Relaxed structures: P-3m1 Ta2C(0001) on P63mc AlN(11-20)

10 cells of Ta2C(0001) on 3 of AlN(11-20), with [1-100] along [1-100]; the film is strained by +0.0% and −3.9% in the plane and +1.5% along its normal. The learned potential PET-MAD placed the film on the substrate, for up to three pairs of terminations. DFT then relaxed up to 6 Å on each side of the interface, with the rest of the substrate held and the rest of the film rigid, and the same atoms of each slab alone.

The interface (72 Al, 30 C, 72 N and 60 Ta atoms), relaxed in r2SCAN+rVV10:
234
Lattice="0 5.3721 0 -14.9154 0 0 0 0 44.8" pbc="T T F"
N -11.808 0.896 6.58
N -6.837 0.896 6.58
N -1.865 0.896 6.58
N -14.293 4.478 6.582
N -9.321 4.478 6.582
N -4.349 4.478 6.582
Al -12.53 4.64 6.749
Al -7.559 4.64 6.749
Al -2.587 4.64 6.749
Al -10.046 0.734 6.752
Al -5.074 0.734 6.752
Al -0.102 0.734 6.752
N -14.324 1.79 8.101
Al -12.428 1.804 8.064
N -9.353 1.79 8.101
Al -7.456 1.804 8.064
N -4.381 1.79 8.101
Al -2.484 1.804 8.064
N -11.838 3.582 8.099
Al -9.943 3.568 8.063
N -6.867 3.582 8.099
Al -4.971 3.568 8.063
N -1.895 3.582 8.099
Al 0.001 3.568 8.063
N -11.853 0.905 9.657
Al -9.953 0.891 9.676
N -6.881 0.905 9.657
Al -4.981 0.891 9.676
N -1.909 0.905 9.657
Al -0.009 0.891 9.676
N -14.338 4.468 9.656
Al -12.438 4.482 9.675
N -9.366 4.468 9.656
Al -7.466 4.482 9.675
N -4.395 4.468 9.656
Al -2.494 4.482 9.675
N -14.333 1.79 11.209
Al -12.438 1.794 11.211
N -9.361 1.79 11.209
Al -7.466 1.794 11.211
N -4.39 1.79 11.209
Al -2.494 1.794 11.211
N -11.848 3.582 11.208
Al -9.952 3.579 11.211
N -6.876 3.582 11.208
Al -4.98 3.579 11.211
N -1.904 3.582 11.208
Al -0.009 3.579 11.211
N -11.849 0.895 12.757
Al -9.952 0.895 12.757
N -6.878 0.895 12.757
Al -4.98 0.895 12.757
N -1.906 0.895 12.757
Al -0.008 0.895 12.757
N -14.335 4.477 12.757
Al -12.438 4.477 12.757
N -9.364 4.477 12.757
Al -7.466 4.477 12.757
N -4.392 4.477 12.757
Al -2.494 4.477 12.757
N -14.335 1.791 14.308
Al -12.438 1.791 14.308
N -9.364 1.791 14.308
Al -7.466 1.791 14.308
N -4.392 1.791 14.308
Al -2.494 1.791 14.308
N -11.849 3.581 14.308
Al -9.952 3.581 14.308
N -6.878 3.581 14.308
Al -4.98 3.581 14.308
N -1.906 3.581 14.308
Al -0.008 3.581 14.308
N -11.849 0.895 15.859
Al -9.952 0.895 15.859
N -6.878 0.895 15.859
Al -4.98 0.895 15.859
N -1.906 0.895 15.859
Al -0.008 0.895 15.859
N -14.335 4.477 15.859
Al -12.438 4.477 15.859
N -9.364 4.477 15.859
Al -7.466 4.477 15.859
N -4.392 4.477 15.859
Al -2.494 4.477 15.859
N -14.335 1.791 17.41
Al -12.438 1.791 17.41
N -9.364 1.791 17.41
Al -7.466 1.791 17.41
N -4.392 1.791 17.41
Al -2.494 1.791 17.41
N -11.849 3.581 17.41
Al -9.952 3.581 17.41
N -6.878 3.581 17.41
Al -4.98 3.581 17.41
N -1.906 3.581 17.41
Al -0.008 3.581 17.41
Al -0.021 0.895 18.913
N -14.332 4.494 18.936
N -11.833 0.9 18.956
Al -9.94 0.9 18.966
N -6.877 0.89 18.965
Al -4.981 0.887 18.994
N -1.92 0.889 18.957
Al -12.43 4.487 18.974
N -9.359 4.479 18.956
Al -7.464 4.466 18.977
N -4.399 4.458 18.98
Al -2.501 4.465 18.974
N -14.3 1.84 20.39
Al -12.415 1.815 20.484
N -9.378 1.804 20.521
Al -7.474 1.764 20.522
Al -2.519 1.781 20.51
Al -9.941 3.604 20.513
N -6.893 3.56 20.549
Al -4.999 3.554 20.527
N -1.904 3.562 20.535
Al -0.009 3.596 20.469
N -4.402 1.759 20.599
N -11.84 3.606 20.558
Al -14.891 0.919 21.844
N -6.837 0.834 22.044
N -1.863 0.833 21.975
N -14.302 4.561 21.951
N -9.383 4.557 22.037
N -11.912 0.935 22.081
Al -9.997 0.964 22.115
Al -7.479 4.441 22.136
N -4.372 4.429 22.069
Al -2.504 4.447 22.112
Al -12.43 4.492 22.141
Al -4.949 0.845 22.224
N -14.61 2.024 23.343
Al -7.495 1.74 23.502
N -9.318 1.955 23.512
Al -12.766 1.724 23.561
Al -1.609 1.714 23.564
Al -4.932 3.518 23.578
Al -9.965 3.654 23.557
Al -14.908 3.871 23.552
N -6.843 3.523 23.691
N -1.922 3.617 23.71
N -11.942 3.629 23.845
N -4.565 1.613 23.979
Ta -3.085 2.407 25.599
Ta -9.07 2.157 25.707
Ta -5.978 2.326 25.699
Ta -13.356 4.885 25.714
Ta -7.479 4.873 25.66
Ta -1.521 4.908 25.667
Ta -14.854 2.16 25.757
Ta -10.516 4.898 25.834
Ta -4.501 5.105 25.759
Ta -11.909 2.282 25.876
C -2.985 0.554 26.936
C -1.475 3.14 26.919
C -8.967 0.436 26.989
C -0.014 0.432 26.966
C -6.02 0.519 26.956
C -7.521 3.149 26.951
C -4.507 3.236 26.993
C -11.966 0.476 27.093
C -13.442 3.147 27.05
C -10.436 3.169 27.106
Ta -7.48 1.405 28.217
Ta -1.526 1.41 28.211
Ta -6.001 4.103 28.234
Ta -2.991 4.1 28.212
Ta -0.034 4.075 28.24
Ta -13.466 1.362 28.292
Ta -10.447 1.366 28.302
Ta -4.496 1.423 28.259
Ta -11.962 4.054 28.329
Ta -8.948 4.073 28.271
Ta -11.956 2.336 30.712
Ta -8.972 2.336 30.712
Ta -5.989 2.336 30.712
Ta -3.006 2.336 30.712
Ta -0.023 2.336 30.712
Ta -13.447 5.022 30.712
Ta -10.464 5.022 30.712
Ta -7.481 5.022 30.712
Ta -4.498 5.022 30.712
Ta -1.515 5.022 30.712
C -11.955 0.548 31.992
C -8.972 0.548 31.992
C -5.989 0.548 31.992
C -3.006 0.548 31.992
C -0.023 0.548 31.992
C -13.447 3.234 31.992
C -10.464 3.234 31.992
C -7.481 3.234 31.992
C -4.498 3.234 31.992
C -1.515 3.234 31.992
Ta -13.446 1.447 33.27
Ta -10.463 1.447 33.27
Ta -7.48 1.447 33.27
Ta -4.497 1.447 33.27
Ta -1.514 1.447 33.27
Ta -11.955 4.133 33.27
Ta -8.972 4.133 33.27
Ta -5.989 4.133 33.27
Ta -3.006 4.133 33.27
Ta -0.023 4.133 33.27
Ta -11.952 2.374 35.702
Ta -8.969 2.374 35.702
Ta -5.986 2.374 35.702
Ta -3.003 2.374 35.702
Ta -0.02 2.374 35.702
Ta -13.444 5.06 35.702
Ta -10.461 5.06 35.702
Ta -7.477 5.06 35.702
Ta -4.494 5.06 35.702
Ta -1.511 5.06 35.702
C -11.952 0.591 36.986
C -8.969 0.591 36.986
C -5.986 0.591 36.986
C -3.003 0.591 36.986
C -0.02 0.591 36.986
C -13.444 3.277 36.986
C -10.461 3.277 36.986
C -7.478 3.277 36.986
C -4.495 3.277 36.986
C -1.511 3.277 36.986
Ta -13.447 1.488 38.279
Ta -10.463 1.488 38.279
Ta -7.48 1.488 38.279
Ta -4.497 1.488 38.279
Ta -1.514 1.488 38.279
Ta -11.955 4.174 38.279
Ta -8.972 4.174 38.279
Ta -5.989 4.174 38.279
Ta -3.006 4.174 38.279
Ta -0.023 4.174 38.279

The strained slab of P-3m1 Ta2C(0001) alone (30 C and 60 Ta atoms), relaxed in r2SCAN+rVV10:
90
Lattice="0 5.3721 0 -14.9154 0 0 0 0 25.6" pbc="T T F"
Ta -11.964 2.243 6.554
Ta -8.98 2.243 6.554
Ta -5.997 2.243 6.554
Ta -3.014 2.243 6.554
Ta -0.031 2.243 6.554
Ta -13.455 4.929 6.554
Ta -10.472 4.929 6.554
Ta -7.489 4.929 6.554
Ta -4.506 4.929 6.554
Ta -1.523 4.929 6.554
C -11.964 0.46 7.797
C -8.98 0.46 7.797
C -5.997 0.46 7.797
C -3.014 0.46 7.797
C -0.031 0.46 7.797
C -13.455 3.146 7.797
C -10.472 3.146 7.797
C -7.489 3.146 7.797
C -4.506 3.146 7.797
C -1.523 3.146 7.797
Ta -13.455 1.366 9.055
Ta -10.472 1.366 9.055
Ta -7.489 1.366 9.055
Ta -4.506 1.366 9.055
Ta -1.523 1.366 9.055
Ta -11.964 4.052 9.055
Ta -8.98 4.052 9.055
Ta -5.997 4.052 9.055
Ta -3.014 4.052 9.055
Ta -0.031 4.052 9.055
Ta -11.964 2.308 11.52
Ta -8.98 2.308 11.52
Ta -5.997 2.308 11.52
Ta -3.014 2.308 11.52
Ta -0.031 2.308 11.52
Ta -13.455 4.995 11.52
Ta -10.472 4.995 11.52
Ta -7.489 4.995 11.52
Ta -4.506 4.995 11.52
Ta -1.523 4.995 11.52
C -11.963 0.521 12.8
C -8.98 0.521 12.8
C -5.997 0.521 12.8
C -3.014 0.521 12.8
C -0.031 0.521 12.8
C -13.455 3.207 12.8
C -10.472 3.207 12.8
C -7.489 3.207 12.8
C -4.506 3.207 12.8
C -1.523 3.207 12.8
Ta -13.454 1.42 14.078
Ta -10.471 1.42 14.078
Ta -7.488 1.42 14.078
Ta -4.505 1.42 14.078
Ta -1.522 1.42 14.078
Ta -11.963 4.106 14.078
Ta -8.98 4.106 14.078
Ta -5.997 4.106 14.078
Ta -3.014 4.106 14.078
Ta -0.03 4.106 14.078
Ta -11.96 2.346 16.51
Ta -8.977 2.346 16.51
Ta -5.994 2.346 16.51
Ta -3.011 2.346 16.51
Ta -0.028 2.346 16.51
Ta -13.452 5.032 16.51
Ta -10.469 5.032 16.51
Ta -7.485 5.032 16.51
Ta -4.502 5.032 16.51
Ta -1.519 5.032 16.51
C -11.96 0.564 17.794
C -8.977 0.564 17.794
C -5.994 0.564 17.794
C -3.011 0.564 17.794
C -0.028 0.564 17.794
C -13.452 3.25 17.794
C -10.469 3.25 17.794
C -7.486 3.25 17.794
C -4.503 3.25 17.794
C -1.519 3.25 17.794
Ta -13.455 1.461 19.087
Ta -10.471 1.461 19.087
Ta -7.488 1.461 19.087
Ta -4.505 1.461 19.087
Ta -1.522 1.461 19.087
Ta -11.963 4.147 19.087
Ta -8.98 4.147 19.087
Ta -5.997 4.147 19.087
Ta -3.014 4.147 19.087
Ta -0.031 4.147 19.087
